Relaxed structures: P4/nmm NaMgAs(001) on Pbca HfO2(001)

5 cells of NaMgAs(001) on 2 of HfO2(001), with [2-10] along [010]; the film is strained by +3.2% and +2.1% in the plane and −1.3% along its normal. The learned potential PET-MAD placed the film on the substrate, for up to three pairs of terminations. DFT then relaxed up to 6 Å on each side of the interface, with the rest of the substrate held and the rest of the film rigid, and the same atoms of each slab alone.

The interface (30 As, 56 Hf, 30 Mg, 30 Na and 112 O atoms), relaxed in r2SCAN+rVV10:
258
Lattice="0 9.9676 0 -10.074 0 0 0 0 51.84" pbc="T T F"
O -7.454 4.955 6.6
O -2.417 4.955 6.6
O -5.141 9.943 6.602
O -0.104 9.943 6.602
O -9.768 2.807 6.864
O -4.731 2.807 6.864
O -7.86 7.791 6.863
O -2.823 7.791 6.863
Hf -6.286 3.776 7.627
Hf -1.249 3.776 7.627
Hf -6.305 8.76 7.629
Hf -1.268 8.76 7.629
Hf -9.107 1.214 7.802
Hf -4.07 1.214 7.802
Hf -8.519 6.196 7.802
Hf -3.482 6.196 7.802
O -7.177 2.089 8.21
O -2.14 2.089 8.21
O -5.412 7.073 8.209
O -0.374 7.073 8.209
O -9.982 4.8 8.926
O -4.945 4.8 8.926
O -7.644 9.782 8.928
O -2.607 9.782 8.928
O -7.476 4.78 9.105
O -2.439 4.78 9.105
O -5.113 9.766 9.106
O -0.076 9.766 9.106
O -9.649 2.192 9.564
O -4.612 2.192 9.564
O -7.979 7.175 9.563
O -2.942 7.175 9.563
Hf -6.386 1.139 10.078
Hf -1.349 1.139 10.078
Hf -6.202 6.123 10.076
Hf -1.165 6.123 10.076
Hf -8.776 3.841 10.461
Hf -3.739 3.841 10.461
Hf -8.851 8.825 10.461
Hf -3.814 8.825 10.461
O -6.966 2.874 10.957
O -1.929 2.874 10.957
O -5.626 7.86 10.956
O -0.589 7.86 10.956
O -7.599 0.21 11.507
O -2.562 0.21 11.507
O -10.028 5.194 11.506
O -4.991 5.194 11.506
O -5.088 0.265 11.677
O -0.051 0.265 11.677
O -7.502 5.249 11.676
O -2.465 5.249 11.676
O -9.412 2.902 12.257
O -4.375 2.902 12.257
O -8.218 7.885 12.257
O -3.181 7.885 12.257
Hf -6.267 3.836 12.719
Hf -1.23 3.836 12.719
Hf -6.325 8.819 12.719
Hf -1.288 8.819 12.719
Hf -8.786 1.148 13.085
Hf -3.749 1.148 13.085
Hf -8.844 6.132 13.085
Hf -3.807 6.132 13.085
O -6.893 2.082 13.547
O -1.856 2.082 13.547
O -5.699 7.066 13.547
O -0.662 7.066 13.547
O -7.568 4.749 14.144
O -2.531 4.749 14.144
O -10.062 9.733 14.144
O -5.025 9.733 14.144
O -5.049 4.749 14.266
O -0.012 4.749 14.266
O -7.543 9.733 14.266
O -2.506 9.733 14.266
O -9.412 2.082 14.864
O -4.375 2.082 14.864
O -8.218 7.066 14.864
O -3.181 7.066 14.864
Hf -6.267 1.148 15.326
Hf -1.23 1.148 15.326
Hf -6.325 6.132 15.326
Hf -1.288 6.132 15.326
Hf -8.786 3.836 15.691
Hf -3.749 3.836 15.691
Hf -8.844 8.819 15.691
Hf -3.807 8.819 15.691
O -6.893 2.902 16.154
O -1.856 2.902 16.154
O -5.699 7.885 16.154
O -0.662 7.885 16.154
O -7.568 0.234 16.751
O -2.531 0.234 16.751
O -10.062 5.218 16.751
O -5.025 5.218 16.751
O -5.049 0.234 16.873
O -0.012 0.234 16.873
O -7.543 5.218 16.873
O -2.506 5.218 16.873
O -9.412 2.902 17.471
O -4.375 2.902 17.471
O -8.218 7.885 17.471
O -3.181 7.885 17.471
Hf -6.267 3.836 17.933
Hf -1.23 3.836 17.933
Hf -6.325 8.819 17.933
Hf -1.288 8.819 17.933
Hf -8.786 1.148 18.298
Hf -3.749 1.148 18.298
Hf -8.844 6.132 18.298
Hf -3.807 6.132 18.298
O -6.893 2.082 18.76
O -1.856 2.082 18.76
O -5.699 7.066 18.76
O -0.662 7.066 18.76
O -7.612 4.717 19.336
O -2.569 4.721 19.34
O -4.984 9.703 19.342
O -10.023 9.702 19.35
O -5.076 4.764 19.502
O -0.047 4.767 19.524
O -7.51 9.749 19.521
O -2.467 9.762 19.525
O -9.469 2.09 20.071
O -4.42 2.101 20.068
O -8.166 7.092 20.063
O -3.124 7.096 20.065
Hf -6.34 6.127 20.531
Hf -6.26 1.144 20.555
Hf -1.227 1.161 20.59
Hf -1.298 6.134 20.564
Hf -8.916 3.826 20.944
Hf -3.816 3.842 20.918
Hf -8.762 8.833 20.935
Hf -3.697 8.855 20.935
O -7.091 2.813 21.402
O -5.483 7.787 21.427
O -0.48 7.795 21.439
O -2.004 2.852 21.456
O -4.974 0.227 21.938
O -7.633 5.186 21.901
O -2.583 5.211 21.931
O -10.013 0.198 21.968
O -5.123 5.169 22.036
O -7.506 0.212 22.093
O -2.469 0.239 22.109
O -0.08 5.167 22.108
O -9.644 2.865 22.806
O -4.604 2.893 22.772
O -7.974 7.857 22.774
O -2.932 7.899 22.761
Hf -6.525 3.768 23.138
Hf -6.077 8.781 23.158
Hf -1.042 8.754 23.221
Hf -1.523 3.821 23.293
Hf -3.859 6.236 23.333
Hf -8.789 6.13 23.402
Hf -8.818 1.188 23.484
Hf -3.802 1.226 23.489
O -7.212 2.202 24.114
O -2.152 2.169 24.135
O -5.394 7.201 24.11
O -0.245 7.183 24.134
O -7.576 4.952 24.393
O -2.781 5.013 24.398
O -5.001 9.945 24.411
O -0.067 0.055 24.457
Na -1.249 1.306 26.134
Na -9.614 8.017 26.111
Na -7.382 3.395 26.208
Na -5.071 8.864 26.325
Na -3.187 5.161 26.536
As -0.177 4.245 27.087
As -8.185 0.295 27.222
As -4.199 2.294 27.203
As -2.227 8.291 27.23
As -6.147 6.256 27.385
Mg -3.207 0.313 28.731
Mg -6.194 1.286 28.691
Mg -9.232 2.285 28.69
Mg -2.161 3.246 28.705
Mg -8.22 5.296 28.689
Mg -1.133 6.275 28.67
Mg -5.208 4.25 28.798
Mg -7.21 8.255 28.758
Mg -0.176 9.296 28.778
Mg -4.187 7.252 28.86
As -1.162 1.306 30.229
As -7.259 3.26 30.221
As -3.098 5.24 30.229
As -9.261 7.265 30.216
As -5.191 9.297 30.264
Na -8.214 0.29 31.29
Na -4.184 2.283 31.29
Na -0.154 4.277 31.29
Na -6.199 6.27 31.29
Na -2.169 8.264 31.29
Na -1.161 1.287 33.172
Na -7.205 3.28 33.172
Na -3.176 5.274 33.172
Na -9.22 7.268 33.172
Na -5.191 9.261 33.172
As -8.213 0.289 34.23
As -4.184 2.283 34.23
As -0.154 4.276 34.23
As -6.199 6.27 34.23
As -2.169 8.263 34.23
Mg -3.176 0.291 35.73
Mg -6.198 1.287 35.728
Mg -9.22 2.285 35.73
Mg -2.169 3.28 35.728
Mg -5.191 4.278 35.73
Mg -8.213 5.274 35.728
Mg -1.161 6.272 35.73
Mg -4.183 7.268 35.728
Mg -7.205 8.265 35.73
Mg -0.154 9.261 35.728
As -1.162 1.286 37.228
As -7.207 3.28 37.228
As -3.177 5.273 37.228
As -9.221 7.267 37.228
As -5.192 9.26 37.228
Na -8.214 0.29 38.285
Na -4.184 2.283 38.285
Na -0.154 4.277 38.285
Na -6.199 6.27 38.285
Na -2.169 8.264 38.285
Na -1.161 1.287 40.167
Na -7.205 3.28 40.167
Na -3.176 5.274 40.167
Na -9.22 7.268 40.167
Na -5.191 9.261 40.167
As -8.224 0.294 41.196
As -4.194 2.288 41.196
As -0.165 4.281 41.196
As -6.209 6.275 41.196
As -2.18 8.268 41.196
Mg -3.186 0.295 42.668
Mg -6.209 1.289 42.666
Mg -9.23 2.289 42.668
Mg -2.179 3.283 42.666
Mg -5.201 4.282 42.668
Mg -8.223 5.276 42.666
Mg -1.171 6.276 42.668
Mg -4.194 7.27 42.666
Mg -7.216 8.27 42.668
Mg -0.164 9.263 42.666
As -1.172 1.29 44.173
As -7.217 3.284 44.173
As -3.187 5.277 44.173
As -9.231 7.271 44.173
As -5.202 9.264 44.173
Na -8.219 0.3 45.078
Na -4.19 2.293 45.078
Na -0.16 4.287 45.078
Na -6.205 6.28 45.078
Na -2.175 8.274 45.078

The strained slab of P4/nmm NaMgAs(001) alone (30 As, 30 Mg and 30 Na atoms), relaxed in r2SCAN+rVV10:
90
Lattice="0 9.9676 0 -10.074 0 0 0 0 32" pbc="T T F"
Na -7.2 3.273 6.65
Na -9.189 7.265 6.648
Na -5.179 9.277 6.648
Na -1.15 1.292 6.654
Na -3.172 5.286 6.651
As -8.211 0.287 7.558
As -4.183 2.281 7.554
As -0.15 4.271 7.557
As -6.2 6.27 7.555
As -2.169 8.261 7.556
Mg -3.171 0.287 9.062
Mg -6.194 1.287 9.064
Mg -9.217 2.28 9.065
Mg -2.167 3.279 9.059
Mg -5.188 4.276 9.063
Mg -8.211 5.272 9.063
Mg -1.157 6.268 9.061
Mg -4.181 7.268 9.061
Mg -7.199 8.263 9.064
Mg -0.151 9.257 9.061
As -1.159 1.284 10.533
As -7.203 3.278 10.535
As -3.174 5.272 10.531
As -9.22 7.265 10.535
As -5.188 9.259 10.534
Na -8.204 0.28 11.565
Na -4.174 2.273 11.565
Na -0.144 4.267 11.565
Na -6.189 6.261 11.565
Na -2.159 8.254 11.565
Na -1.151 1.277 13.447
Na -7.195 3.271 13.447
Na -3.166 5.264 13.447
Na -9.21 7.258 13.447
Na -5.181 9.251 13.447
As -8.203 0.28 14.505
As -4.174 2.273 14.505
As -0.144 4.266 14.505
As -6.189 6.26 14.505
As -2.159 8.254 14.505
Mg -3.166 0.281 16.005
Mg -6.188 1.277 16.003
Mg -9.21 2.275 16.005
Mg -2.158 3.271 16.003
Mg -5.181 4.268 16.005
Mg -8.203 5.264 16.003
Mg -1.151 6.262 16.005
Mg -4.173 7.258 16.003
Mg -7.195 8.255 16.005
Mg -0.144 9.251 16.003
As -1.152 1.277 17.502
As -7.196 3.27 17.502
As -3.167 5.264 17.502
As -9.211 7.257 17.502
As -5.182 9.251 17.502
Na -8.204 0.28 18.559
Na -4.174 2.273 18.559
Na -0.144 4.267 18.559
Na -6.189 6.261 18.559
Na -2.159 8.254 18.559
Na -1.151 1.277 20.441
Na -7.195 3.271 20.441
Na -3.166 5.264 20.441
Na -9.21 7.258 20.441
Na -5.181 9.251 20.441
As -8.214 0.284 21.471
As -4.184 2.278 21.471
As -0.155 4.271 21.471
As -6.199 6.265 21.471
As -2.17 8.258 21.471
Mg -3.176 0.286 22.942
Mg -6.198 1.28 22.94
Mg -9.22 2.279 22.942
Mg -2.169 3.273 22.94
Mg -5.191 4.273 22.942
Mg -8.213 5.266 22.94
Mg -1.161 6.266 22.942
Mg -4.184 7.26 22.94
Mg -7.205 8.26 22.942
Mg -0.154 9.254 22.94
As -1.162 1.28 24.447
As -7.206 3.274 24.447
As -3.177 5.267 24.447
As -9.221 7.261 24.447
As -5.192 9.255 24.447
Na -8.209 0.29 25.352
Na -4.18 2.284 25.352
Na -0.15 4.277 25.352
Na -6.194 6.271 25.352
Na -2.165 8.264 25.352
